Relaxed structures: amorphous SiO2/HfO2 with an oxide layer of 75% W and 25% Th

Each slab has the added oxide between SiO2 below and HfO2 above. Learned potentials melted, quenched and relaxed it. DFT then relaxed only its middle, for up to 12 steps.

A slab (Hf24O118Si24Th2W6), relaxed in r2SCAN:
174
Lattice="10.5 0 0 0 10.5 0 0 0 31" pbc="T T F"
O 3.78 10.468 5.428
O 1.109 0.936 5.507
O 9.047 0.356 5.718
O 6.567 9.819 5.687
O 8.426 7.992 5.845
Si 2.573 0.771 6.188
Si 8.095 9.594 6.219
Si 10.237 1.318 6.342
O 6.473 6.124 6.344
O 10.096 2.97 6.352
Si 5.128 10.182 6.352
O 3.135 2.263 6.526
O 8.878 5.301 6.591
Si 7.968 6.648 6.701
O 5.051 3.951 6.872
O 5.435 1.147 7.034
O 4.681 8.892 7.237
Si 4.541 2.48 7.322
Si 9.962 4.317 7.314
Si 5.628 5.337 7.495
O 0.673 5.413 7.594
O 2.347 10.496 7.623
O 8.275 9.634 7.832
O 10.433 0.871 7.897
O 2.32 7.533 8.012
O 4.578 6.407 8.102
O 7.896 7.128 8.27
Si 3.906 7.888 8.251
Si 0.96 6.769 8.488
O 10.276 7.886 8.475
Si 1.273 0.52 8.728
O 6.603 4.826 8.693
O 9.624 3.639 8.761
Si 8.754 8.41 8.784
O 4.354 2.448 8.929
O 1.763 2.034 9.139
Si 8.043 4.207 9.374
O 4.365 8.442 9.696
Si 3.097 2.36 9.999
O 1.364 6.388 10.023
O 1.277 10.07 10.044
O 7.592 2.894 10.2
O 8.234 5.459 10.392
O 8.694 8.602 10.389
O 2.876 3.689 10.928
O 3.062 1.13 11.088
O 0.189 3.85 11.118
Si 4.697 8.042 11.225
O 5.781 6.787 11.337
Si 1.661 0.334 11.486
Si 1.704 6.926 11.514
Si 7.172 5.892 11.578
O 0.263 1.186 11.665
Si 7.33 2.886 11.802
O 3.167 7.656 11.753
Si 1.621 4.113 11.897
Si 9.18 8.084 11.879
O 5.37 9.392 11.914
O 6.34 1.605 12.016
O 0.323 7.695 11.984
Si 10.321 2.646 12.183
O 6.767 4.402 12.201
O 1.856 5.602 12.442
O 8.182 6.885 12.379
O 8.753 2.623 12.567
Si 5.741 0.265 12.729
O 1.859 10.038 12.855
O 9.091 9.217 12.987
O 1.126 3.109 13.135
O 4.391 0.774 13.468
O 6.769 10.436 13.953
O 8.925 4.838 14.416
Th 0.246 9.385 14.466
O 3.767 8.891 14.755
W 3.509 0.143 14.974
O 9.17 0.693 14.966
O 3.225 2.441 15.013
O 3.475 5.216 15.339
O 1.827 0.258 15.544
O 7.271 6.917 15.52
W 7.556 0.485 15.557
O 6.606 1.991 15.641
O 1.516 7.758 15.592
W 8.467 5.544 15.894
Hf 3.373 7.113 15.913
W 3.232 3.628 16.274
O 6.983 9.418 16.342
O 4.379 0.374 16.489
O 10.312 2.488 16.548
O 9.92 6.269 16.594
O 10.049 9.106 16.557
Si 6.676 7.881 16.742
O 5.102 7.622 16.792
O 7.678 4.279 16.91
O 4.825 3.545 17.05
O 1.583 4.49 16.987
O 8.023 1.09 17.53
Hf 0.642 7.813 17.548
O 2.453 2.368 17.583
Hf 6.587 2.659 17.657
O 2.626 6.879 17.721
W 0.597 3.174 17.878
O 7.553 7.557 18.031
Th 3.385 0.474 18.759
O 9.63 3.858 18.754
O 2.008 9.054 18.836
O 5.456 1.482 18.861
O 0.541 1.621 19.105
O 10.447 6.594 19.12
O 10.054 9.15 19.221
Hf 9.061 0.461 19.272
O 4.881 6.045 19.271
O 4.728 9.147 19.293
O 6.458 3.741 19.415
Hf 3.606 7.484 19.451
Hf 8.591 7.667 19.742
O 7.978 5.643 19.813
O 7.668 9.714 19.949
O 8.167 2.045 20.137
O 3.34 2.245 20.249
O 1.508 4.047 20.189
W 8.307 3.894 20.32
Hf 5.287 2.448 20.731
Hf 0.744 5.792 20.789
O 2.062 7.308 20.815
Hf 0.903 9.184 20.816
O 2.2 0.198 20.908
Hf 5.985 5.762 20.86
Hf 5.946 9.221 20.926
Hf 1.399 2.093 20.968
O 7.133 7.527 21.107
O 10.143 0.464 21.219
O 5.052 0.509 21.381
O 4.672 4.214 21.436
O 9.834 4.152 21.368
O 4.676 7.553 21.365
O 9.961 7.571 21.394
O 7.268 4.061 21.745
O 0.662 2.301 23.01
O 5.915 2.301 23.016
O 0.665 5.797 23.008
O 5.914 5.803 23.016
O 0.664 9.298 23.01
O 5.917 9.298 23.014
O 3.389 2.304 23.212
O 8.635 2.302 23.204
O 3.388 5.805 23.21
O 8.637 5.805 23.203
O 3.387 9.306 23.212
O 8.639 9.302 23.204
Hf 4.503 0.554 23.503
Hf 9.752 0.554 23.492
Hf 4.503 4.056 23.501
Hf 9.752 4.053 23.49
Hf 4.501 7.556 23.502
Hf 9.753 7.553 23.491
Hf 1.916 2.303 24.596
Hf 7.169 2.301 24.598
Hf 1.915 5.801 24.596
Hf 7.17 5.803 24.598
Hf 1.914 9.302 24.598
Hf 7.171 9.3 24.598
O 0.623 0.553 24.965
O 3.063 0.554 25.027
O 5.877 0.552 24.973
O 8.318 0.552 25.019
O 0.622 4.053 24.964
O 3.064 4.053 25.024
O 5.876 4.056 24.973
O 8.316 4.053 25.016
O 0.622 7.553 24.965
O 3.061 7.553 25.025
O 5.875 7.558 24.972
O 8.319 7.551 25.021

A slab (Hf24O118Si24Th2W6), relaxed in r2SCAN:
174
Lattice="10.5 0 0 0 10.5 0 0 0 31" pbc="T T F"
O 2.121 7.28 5.449
O 0.8 4.905 5.466
O 0.813 2.128 5.811
O 10.127 7.461 5.821
O 3.674 9.359 5.755
O 4.831 1.484 5.859
O 3.021 3.514 5.926
Si 0.868 6.426 6.033
O 6.137 9.443 6.09
Si 1.425 3.586 6.214
O 0.05 10.174 6.224
Si 4.831 10.38 6.333
Si 3.241 7.932 6.421
Si 4.372 2.923 6.615
O 5.405 4.219 6.599
O 4.287 6.705 6.606
O 6.742 6.724 6.842
Si 9.913 8.779 6.774
Si 0.687 0.964 6.961
O 8.355 8.876 7.004
Si 6.857 8.357 7.086
Si 5.452 5.758 7.213
O 2.126 0.716 7.703
O 1.055 6.288 7.652
O 1.073 3.748 7.789
O 2.691 8.242 7.939
O 4.603 10.493 7.926
O 10.264 1.556 8.184
O 4.023 2.496 8.158
O 0.096 8.623 8.236
Si 1.317 7.613 8.542
Si 3.498 0.993 8.556
O 6.269 8.581 8.572
O 5.309 5.519 8.819
Si 0.381 2.865 8.944
O 9.742 3.647 9.814
O 3.812 1.009 10.147
O 1.462 2.33 10.059
O 1.441 7.224 10.058
Si 6.561 8.636 10.178
O 4.502 3.619 10.354
Si 5.019 5.127 10.35
O 6.395 2.003 10.482
O 7.884 7.772 10.622
O 7.012 10.107 10.596
Si 4.832 2.134 10.778
O 8.872 1.471 10.955
O 5.187 8.266 10.997
O 6.429 5.391 11.066
O 3.818 5.811 11.238
Si 7.366 0.986 11.291
Si 9.311 3.002 11.262
Si 1.3 7.389 11.641
Si 1.566 2.439 11.693
O 10.325 7.98 11.934
Si 8.7 7.74 12.046
O 2.574 3.607 12.095
O 8.167 3.763 12.091
O 2.625 8.179 12.14
O 0.121 2.921 12.2
O 1.395 5.926 12.335
Si 4.249 8.382 12.343
O 2.119 1.097 12.431
O 4.645 1.921 12.38
Si 7.308 5.115 12.386
Si 2.833 5.153 12.38
O 8.415 6.26 12.648
O 7.196 1.044 12.896
O 4.248 9.915 12.86
Si 3.588 0.863 13.124
O 8.162 8.841 13.069
O 4.883 7.402 13.492
O 6.298 4.904 13.628
O 3.385 5.278 13.877
O 9.641 1.534 14.215
Hf 8.365 10.376 14.297
O 3.814 1.335 14.624
Th 5.858 2.298 14.74
W 5.007 6.016 14.878
O 0.108 4.174 15.24
O 7.012 0.568 15.465
W 9.554 2.759 15.511
O 7.901 3.348 15.565
O 5.043 4.384 15.691
O 9.496 9.734 15.793
O 6.316 6.926 15.925
O 3.74 6.612 15.966
Th 1.594 5.79 16.104
O 2.516 3.698 16.612
O 1.693 8.047 16.754
O 9.9 1.82 16.987
O 5.198 2.191 16.996
O 3.507 10.011 17.385
O 7.613 8.952 17.547
W 3.931 3.268 17.623
Hf 9.256 10.367 17.603
W 6.641 7.47 17.745
O 0.827 5.788 18.016
W 2.214 9.134 18.084
O 7.687 6.107 18.171
O 4.861 7.383 18.192
O 0.667 10.082 18.184
O 4.512 4.771 18.322
O 7.836 1.183 18.448
O 3.351 2.352 19.073
O 2.408 7.716 19.422
O 6.685 7.771 19.759
O 9.027 10.046 19.837
Hf 4.244 6.284 19.873
O 9.568 7.443 19.921
O 2.8 10.172 19.919
O 9.589 4.868 20.044
Hf 0.712 6.186 19.99
O 5.999 10.246 20.026
O 2.567 5.155 20.083
W 7.629 0.827 20.181
O 6.038 5.29 20.234
O 6.154 2.17 20.337
Hf 4.321 0.953 20.368
Hf 7.947 6.191 20.357
O 8.557 2.079 21.088
O 0.942 2.577 21.173
O 4.334 7.73 21.308
Hf 2.49 3.722 21.532
O 0.924 7.634 21.528
Hf 6.142 8.744 21.502
Hf 9.661 8.825 21.475
Hf 2.48 8.936 21.485
Hf 9.801 3.586 21.553
Hf 5.886 3.801 21.552
O 4.089 2.471 21.658
O 7.874 7.592 21.898
O 7.704 10.219 21.933
O 7.797 4.714 21.957
O 0.809 5.014 22.002
O 4.278 4.994 21.993
O 0.767 10.076 21.994
O 4.311 10.217 22.017
O 2.547 3.773 23.627
O 6.044 3.775 23.629
O 9.546 3.77 23.631
O 2.546 9.021 23.643
O 6.045 9.023 23.643
O 9.545 9.019 23.642
O 2.547 1.048 23.831
O 6.049 1.048 23.833
O 9.547 1.042 23.835
O 2.546 6.3 23.828
O 6.051 6.3 23.833
O 9.548 6.298 23.829
Hf 0.797 5.185 24.113
Hf 4.297 5.188 24.113
Hf 7.799 5.185 24.116
Hf 0.798 10.433 24.127
Hf 4.297 10.435 24.127
Hf 7.796 10.433 24.129
Hf 2.548 2.524 25.212
Hf 6.047 2.523 25.214
Hf 9.548 2.519 25.215
Hf 2.547 7.766 25.222
Hf 6.049 7.769 25.224
Hf 9.549 7.766 25.222
O 0.798 1.375 25.645
O 4.298 1.377 25.643
O 7.797 1.374 25.648
O 0.8 3.814 25.584
O 4.293 3.816 25.584
O 7.793 3.812 25.586
O 0.796 6.62 25.644
O 4.297 6.621 25.642
O 7.802 6.619 25.647
O 0.797 9.061 25.598
O 4.296 9.061 25.598
O 7.792 9.06 25.6

A slab (Hf24O118Si24Th2W6), relaxed in r2SCAN:
174
Lattice="10.5 0 0 0 10.5 0 0 0 31" pbc="T T F"
O 8.537 1.519 5.5
O 7.627 9.33 5.536
O 7.318 6.586 5.601
O 9.685 7.836 5.732
O 0.241 3.421 5.842
O 8.149 4.062 5.774
O 1.026 5.926 6.006
O 5.529 4.662 6.146
Si 7.677 0.293 6.23
Si 9.214 2.897 6.159
Si 8.112 7.9 6.166
Si 7.079 5.138 6.336
O 2.837 4.144 6.394
Si 1.261 4.443 6.643
Si 0.442 7.311 6.584
O 6.146 0.677 6.664
O 1.574 8.473 6.85
Si 4.309 4.074 7.072
O 4.557 2.524 7.384
O 8.451 0.153 7.648
O 9.367 2.627 7.756
O 7.882 7.853 7.787
O 7.405 5.312 7.928
Si 5.653 1.527 7.983
O 10.353 6.924 8.035
O 3.285 7.091 8.148
Si 2.449 8.462 8.234
O 0.984 4.418 8.263
Si 8.473 1.536 8.516
O 4.376 4.827 8.507
O 7.002 2.208 8.586
O 3.362 9.729 8.582
Si 7.291 6.694 8.776
O 5.745 7.101 8.924
Si 4.351 6.326 9.082
O 5.365 0.515 9.202
Si 0.063 7.624 9.52
O 1.494 8.357 9.521
Si 0.513 4.718 9.821
Si 4.158 10.219 9.891
O 9.003 1.006 9.951
O 9.648 8.851 10.11
O 9.719 3.793 10.203
O 7.983 6.472 10.185
O 0.152 6.24 10.332
O 3.8 6.088 10.576
O 3.37 0.808 10.753
O 3.987 3.339 10.919
O 1.726 4.414 10.863
O 4.534 8.992 10.885
Si 9.606 10.31 10.864
Si 3.254 4.734 11.276
O 0.516 0.421 11.415
Si 9.045 3.561 11.68
Si 3.723 1.986 11.784
O 7.532 2.937 11.782
Si 7.905 6.226 11.789
O 6.362 5.944 12.178
O 8.658 10.133 12.183
O 8.874 5.051 12.302
O 10.148 2.717 12.506
O 8.408 7.575 12.466
Si 4.689 8.878 12.522
Si 0.754 1.528 12.606
O 5.123 1.838 12.608
O 2.323 2.048 12.658
O 3.68 4.967 12.847
O 6.261 9.21 12.79
Si 7.835 8.979 12.965
Si 6.522 2.578 13.053
O 4.487 7.364 13.12
O 3.661 9.815 13.292
W 5.204 5.717 13.694
O 6.021 4.012 13.781
O 0.453 0.83 14.024
O 7.376 1.647 14.029
O 8.175 9.017 14.562
O 6.534 6.797 14.759
Th 2.361 10.237 15.103
O 2.464 7.885 15.306
Th 8.869 0.767 15.43
O 4.286 5.647 15.364
W 6.96 8.143 16.011
O 0.174 9.881 16.046
O 4.236 0.453 16.197
O 2.042 1.851 16.218
O 1.51 5.471 16.196
W 2.869 6.484 16.305
O 6.99 9.975 16.401
O 7.923 2.609 16.531
O 5.082 2.904 16.614
O 5.309 8.193 16.737
W 3.469 2.217 17.239
O 7.975 7.526 17.307
O 2.23 9.593 17.428
O 6.734 4.874 17.464
W 6.662 3.181 17.678
O 9.511 0.605 17.793
Hf 5.204 10.115 17.792
W 0.525 9.832 17.944
O 3.057 6.995 18.023
O 2.996 3.77 18.066
O 6.384 1.139 18.234
O 10.368 8.258 18.348
O 3.686 1.11 18.578
O 6.966 9.408 19.11
O 7.809 2.878 19.221
Hf 8.091 0.676 19.276
O 5.363 3.231 19.469
Hf 8.403 7.787 19.494
O 1.028 0.108 19.56
O 4.517 9.289 19.583
O 10.257 3.054 19.666
O 7.506 5.979 19.694
O 4.845 6.072 19.835
O 9.943 6.193 19.822
Hf 3.661 4.263 19.979
Hf 3.504 7.58 20.014
Hf 8.875 4.445 20.136
O 9.169 9.631 20.16
O 2.396 5.767 20.52
O 2.572 2.886 20.842
O 1.79 8.191 20.915
O 7.243 0.876 21.085
O 7.169 7.938 21.21
Hf 5.885 9.62 21.174
Hf 0.729 2.639 21.27
Hf 6.077 2.569 21.306
Hf 6.223 6.054 21.281
Hf 0.706 6.379 21.334
Hf 0.347 9.634 21.26
O 7.409 4.231 21.538
O 4.861 0.901 21.771
O 10.256 0.969 21.84
O 4.804 4.333 21.782
O 10.244 4.46 21.788
O 4.661 7.898 21.754
O 9.94 7.895 21.86
O 0.729 2.654 23.45
O 5.976 2.658 23.429
O 5.974 6.163 23.431
O 5.974 9.669 23.427
O 0.727 6.158 23.452
O 0.728 9.66 23.451
O 3.447 2.661 23.633
O 8.701 2.655 23.637
O 3.445 6.162 23.629
O 8.702 6.159 23.64
O 3.445 9.662 23.631
O 8.701 9.658 23.635
Hf 4.564 0.912 23.912
Hf 9.819 0.907 23.932
Hf 4.563 4.412 23.913
Hf 9.816 4.407 23.934
Hf 4.562 7.913 23.91
Hf 9.817 7.91 23.934
Hf 1.983 2.658 25.032
Hf 7.224 2.656 25.018
Hf 1.984 6.159 25.032
Hf 7.224 6.16 25.019
Hf 1.983 9.659 25.032
Hf 7.225 9.66 25.016
O 0.688 0.911 25.409
O 3.132 0.908 25.449
O 5.932 0.916 25.388
O 0.686 4.409 25.409
O 3.131 4.411 25.447
O 5.931 4.414 25.386
O 8.37 4.407 25.45
O 0.688 7.911 25.409
O 3.132 7.909 25.448
O 5.932 7.919 25.381
O 8.374 0.906 25.451
O 8.372 7.91 25.452

A slab (Hf24O118Si24Th2W6), relaxed in r2SCAN:
174
Lattice="10.5 0 0 0 10.5 0 0 0 31" pbc="T T F"
O 0.289 7.352 5.491
O 8.168 8.371 5.49
O 7.539 0.433 5.65
O 5.524 9.154 5.621
O 8.546 5.795 5.699
O 2.95 8.216 5.696
O 7.878 3.098 6.025
Si 9.219 7.242 6.024
Si 7.068 9.426 6.091
O 3.415 0.221 6.352
O 9.895 1.526 6.418
O 10.325 4.081 6.396
Si 1.636 7.568 6.418
Si 4.06 9.236 6.351
Si 8.265 1.59 6.527
O 1.94 2.366 6.545
Si 8.732 4.411 6.518
Si 0.412 2.685 6.961
O 2.099 6.208 7.191
Si 2.875 1.327 7.396
O 9.375 7.399 7.642
O 1.203 8.597 7.607
O 7.112 9.356 7.723
O 4.313 8.902 7.902
O 4.19 2.051 8.041
O 7.849 1.303 8.105
O 8.316 4.594 8.062
Si 10.303 8.498 8.405
O 9.588 9.929 8.355
O 1.874 0.763 8.586
O 0.317 2.795 8.59
O 5.764 4.244 8.591
O 3.12 4.274 8.616
Si 2.657 5.803 8.665
Si 8.041 10.284 8.691
Si 4.426 3.384 8.944
O 3.954 6.67 9.121
Si 7.204 4.481 9.191
Si 4.332 8.222 9.379
Si 0.999 1.74 9.591
O 1.476 5.871 9.739
O 0.057 8.066 9.941
O 6.979 5.848 10.018
O 5.723 8.424 10.18
O 7.722 10.049 10.231
O 7.605 3.315 10.268
O 3.195 8.806 10.365
O 9.457 5.788 10.491
O 10.355 1.089 10.568
O 1.991 2.501 10.63
O 4.591 3.253 10.577
Si 0.339 6.599 10.582
Si 6.91 8.97 11.148
Si 8.045 6.146 11.185
O 7.846 7.681 11.605
O 2.995 0.424 11.772
Si 7.684 3.41 11.867
Si 3.063 9.328 11.896
Si 2.336 1.835 12.079
O 0.695 6.536 12.14
Si 10.024 1.281 12.158
Si 4.666 3.522 12.167
O 7.869 4.965 12.324
O 8.81 2.382 12.428
O 1.65 8.876 12.505
O 6.564 9.72 12.504
O 6.225 2.943 12.567
O 9.626 10.358 12.799
O 0.909 1.791 12.87
O 3.49 2.641 12.874
O 4.506 4.918 12.912
O 4.165 8.83 12.918
Si 1.183 7.553 13.295
O 2.303 6.764 14.141
O 10.369 8.103 14.083
Hf 5.675 8.976 14.18
W 9.153 9.51 14.442
O 5.33 7.038 14.497
O 7.724 8.489 14.599
O 8.103 0.605 14.689
Hf 3.95 5.815 14.663
O 5.035 0.411 14.952
Th 6.704 2.147 14.955
O 7.715 4.183 15.512
O 4.853 3.845 15.91
O 9.908 9.848 16.008
O 2.72 9.707 16.051
O 9.126 6.71 16.303
O 5.451 8.928 16.339
W 4.183 10.329 16.644
W 7.877 5.562 16.691
O 3.279 6.043 16.656
O 6.32 6.358 17.019
O 6.317 1.622 17.051
O 3.756 1.584 17.252
W 4.73 3.167 17.593
O 1.138 7.311 17.717
O 9.163 2.473 17.851
O 7.736 8.598 17.916
W 2.222 5.978 18.134
Th 9.884 8.807 18.081
O 3.516 4.16 18.343
O 0.966 4.695 18.323
O 8.384 4.984 18.301
Hf 5.976 8.081 18.311
O 4.331 9.619 18.373
O 6.176 3.662 18.525
O 0.936 10.457 18.631
Hf 7.591 1.632 18.73
Hf 9.954 3.613 19.251
O 8.709 0.1 19.458
O 2.92 6.628 19.65
O 6.269 6.558 19.768
O 5.905 1.206 19.877
O 3.102 1.302 19.947
O 0.625 2.256 20.092
O 6.053 9.007 20.123
W 1.486 0.609 20.187
O 8.126 2.925 20.21
Hf 7.255 4.878 20.331
O 10.023 8.32 20.303
O 9.441 5.229 20.48
Hf 4.443 10.232 20.534
O 2.446 9.416 20.662
O 5.895 3.941 21.318
Hf 9.052 10.064 21.348
Hf 9.574 6.879 21.629
Hf 6.21 2.08 21.706
Hf 2.832 7.474 21.698
Hf 6.112 7.598 21.673
O 0.476 0.231 21.759
O 8.045 8.459 21.908
O 4.438 8.767 21.973
O 4.62 0.94 22.128
O 7.807 0.858 22.136
O 7.643 5.996 22.062
O 4.385 6.309 22.083
O 0.992 6.523 22.083
O 2.624 2.136 23.792
O 6.12 2.133 23.791
O 9.624 2.131 23.79
O 2.616 7.384 23.786
O 6.123 7.382 23.788
O 9.626 7.381 23.788
O 2.622 4.858 23.982
O 6.124 4.856 23.982
O 9.623 4.853 23.978
O 2.623 10.11 23.983
O 6.123 10.106 23.98
O 9.623 10.105 23.979
Hf 0.874 0.726 24.273
Hf 4.374 0.727 24.274
Hf 7.874 0.724 24.273
Hf 0.872 5.976 24.27
Hf 4.373 5.974 24.27
Hf 7.875 5.973 24.271
Hf 2.622 3.39 25.375
Hf 6.123 3.388 25.373
Hf 9.623 3.389 25.373
Hf 2.621 8.638 25.371
Hf 6.122 8.639 25.37
Hf 9.623 8.638 25.371
O 0.873 2.098 25.746
O 4.374 2.099 25.747
O 7.872 2.097 25.742
O 0.872 7.347 25.744
O 4.369 7.348 25.738
O 7.875 7.347 25.741
O 0.871 4.54 25.8
O 4.372 4.54 25.8
O 7.874 4.539 25.801
O 0.872 9.789 25.8
O 4.373 9.789 25.8
O 7.872 9.788 25.799

A slab (Hf24O118Si24Th2W6), relaxed in r2SCAN:
174
Lattice="10.5 0 0 0 10.5 0 0 0 31" pbc="T T F"
O 8.62 4.161 5.431
O 5.714 4.137 5.623
O 0.747 5.16 5.589
O 2.702 7.331 5.716
O 5.277 7.773 5.902
O 7.341 6.293 6.04
O 3.892 2.138 6.051
Si 7.195 4.681 6.101
O 3.81 9.864 6.228
Si 10.064 4.243 6.25
O 3.202 4.806 6.339
Si 2.022 5.938 6.305
Si 4.367 3.67 6.473
Si 3.845 8.242 6.47
O 0.061 2.708 6.599
O 7.486 8.92 6.688
Si 6.628 7.547 6.756
O 9.301 0.423 6.869
Si 3.911 0.792 7.009
Si 8.727 9.537 7.52
O 7.202 4.192 7.639
O 9.757 8.275 7.602
Si 9.943 1.676 7.724
O 9.688 4.899 7.702
O 1.394 6.51 7.688
O 2.667 0.768 8.019
O 5.21 1.019 8.005
O 4.679 3.568 8.063
O 3.847 7.892 8.074
O 6.277 7.185 8.323
Si 0.535 7.675 8.409
Si 8.517 4.153 8.559
O 8.979 2.593 8.675
O 1.433 8.998 8.652
O 0.371 0.977 8.855
Si 5.148 2.332 8.991
O 8.257 10.079 8.97
Si 1.675 0.043 9.056
Si 4.896 7.31 9.181
O 6.558 2.43 9.779
O 4.303 5.969 9.907
O 0.051 7.238 9.936
O 8.417 4.858 9.967
O 4.072 2.244 10.188
O 5.02 8.403 10.366
Si 8.301 9.738 10.512
O 2.253 0.05 10.581
O 7.655 8.25 10.616
O 9.836 9.559 11.023
O 7.595 0.451 11.324
Si 7.046 1.967 11.254
Si 10.254 8.014 11.336
Si 3.689 5.619 11.408
Si 8.427 4.627 11.573
O 2.135 5.392 11.645
Si 4.287 2.631 11.747
O 8.033 3.07 11.827
O 4.403 4.22 11.92
O 7.282 5.761 11.985
Si 7.55 7.359 11.998
Si 4.865 8.304 11.987
Si 2.82 0.168 12.097
O 5.735 1.976 12.263
O 9.825 4.839 12.283
O 4.098 6.918 12.331
O 9.126 7.452 12.407
O 1.01 7.971 12.358
O 4.117 9.691 12.379
O 3.208 1.704 12.497
O 6.324 8.153 12.709
O 1.728 10.275 13.195
Th 0.963 5.545 13.577
Si 1.087 8.914 13.75
O 1.94 3.782 14.43
O 7.309 3.844 14.528
O 10.219 9.159 14.507
O 2.013 7.895 14.6
Th 6.086 1.255 14.868
O 4.589 3.324 15.061
O 8.138 0.856 15.156
O 9.649 5.426 15.184
O 7.038 6.65 15.211
O 6.091 9.476 15.253
W 7.908 5.145 15.523
O 2.575 5.824 15.516
O 3.835 0.658 15.557
O 0.928 0.785 15.579
W 3.164 3.953 15.867
Hf 9.614 10.369 16.013
O 4.585 7.68 16.338
W 2.867 7.506 16.405
O 8.413 8.736 16.537
W 2.407 0.655 16.585
O 2.373 2.588 16.746
W 6.66 8.438 16.681
O 2.288 9.234 16.724
O 6.368 2.222 16.88
O 9.354 2.583 16.917
O 7.541 4.619 17.258
O 3.798 4.722 17.41
W 7.886 2.529 17.817
O 6.645 6.977 17.836
O 6.268 9.674 17.895
O 10.328 10.428 17.871
O 2.492 6.864 18.02
O 2.88 0.712 18.337
O 8.006 0.92 18.599
Hf 6.587 5.401 19.158
O 7.844 3.509 19.436
Hf 3.265 5.328 19.403
O 1.706 4.169 19.542
O 4.951 4.018 19.605
O 8.399 9.01 19.726
O 4.714 9.175 19.809
Hf 9.912 10.461 19.804
O 5.047 6.444 19.917
Hf 6.64 10.183 19.947
O 1.35 9.626 19.99
Hf 3.237 0.053 20.173
O 5.208 1.106 20.375
O 10.36 1.83 20.43
O 7.612 6.169 20.574
O 2.797 6.85 20.818
O 10.289 6.871 20.938
O 7.989 0.852 21.021
Hf 1.314 3.125 21.14
O 2.831 1.707 21.155
Hf 4.753 2.877 21.243
Hf 8.459 2.748 21.305
Hf 8.557 7.744 21.278
Hf 4.648 7.844 21.256
Hf 1.259 8.063 21.311
O 6.543 8.885 21.644
O 3.171 4.141 21.748
O 6.611 3.606 21.786
O 10.055 3.943 21.824
O 3.14 9.225 21.829
O 10.046 9.32 21.79
O 1.343 2.737 23.414
O 4.842 2.743 23.412
O 8.35 2.737 23.414
O 1.347 7.987 23.422
O 4.845 7.991 23.419
O 8.354 7.986 23.422
O 1.342 0.014 23.617
O 4.844 0.017 23.611
O 8.347 0.013 23.616
O 1.345 5.265 23.615
O 4.846 5.269 23.607
O 8.347 5.266 23.611
Hf 3.096 4.155 23.895
Hf 6.595 4.156 23.895
Hf 10.096 4.152 23.899
Hf 3.092 9.403 23.904
Hf 6.594 9.404 23.903
Hf 10.096 9.401 23.908
Hf 1.343 1.492 25.002
Hf 4.843 1.492 24.996
Hf 8.344 1.49 25
Hf 1.346 6.738 25.006
Hf 4.847 6.739 25.001
Hf 8.349 6.737 25.005
O 3.094 0.346 25.426
O 6.592 0.346 25.424
O 10.092 0.344 25.43
O 3.093 2.787 25.37
O 6.592 2.786 25.366
O 10.094 2.786 25.375
O 3.099 5.592 25.423
O 6.596 5.593 25.422
O 10.095 5.591 25.427
O 3.094 8.035 25.378
O 6.597 8.035 25.375
O 10.099 8.033 25.384
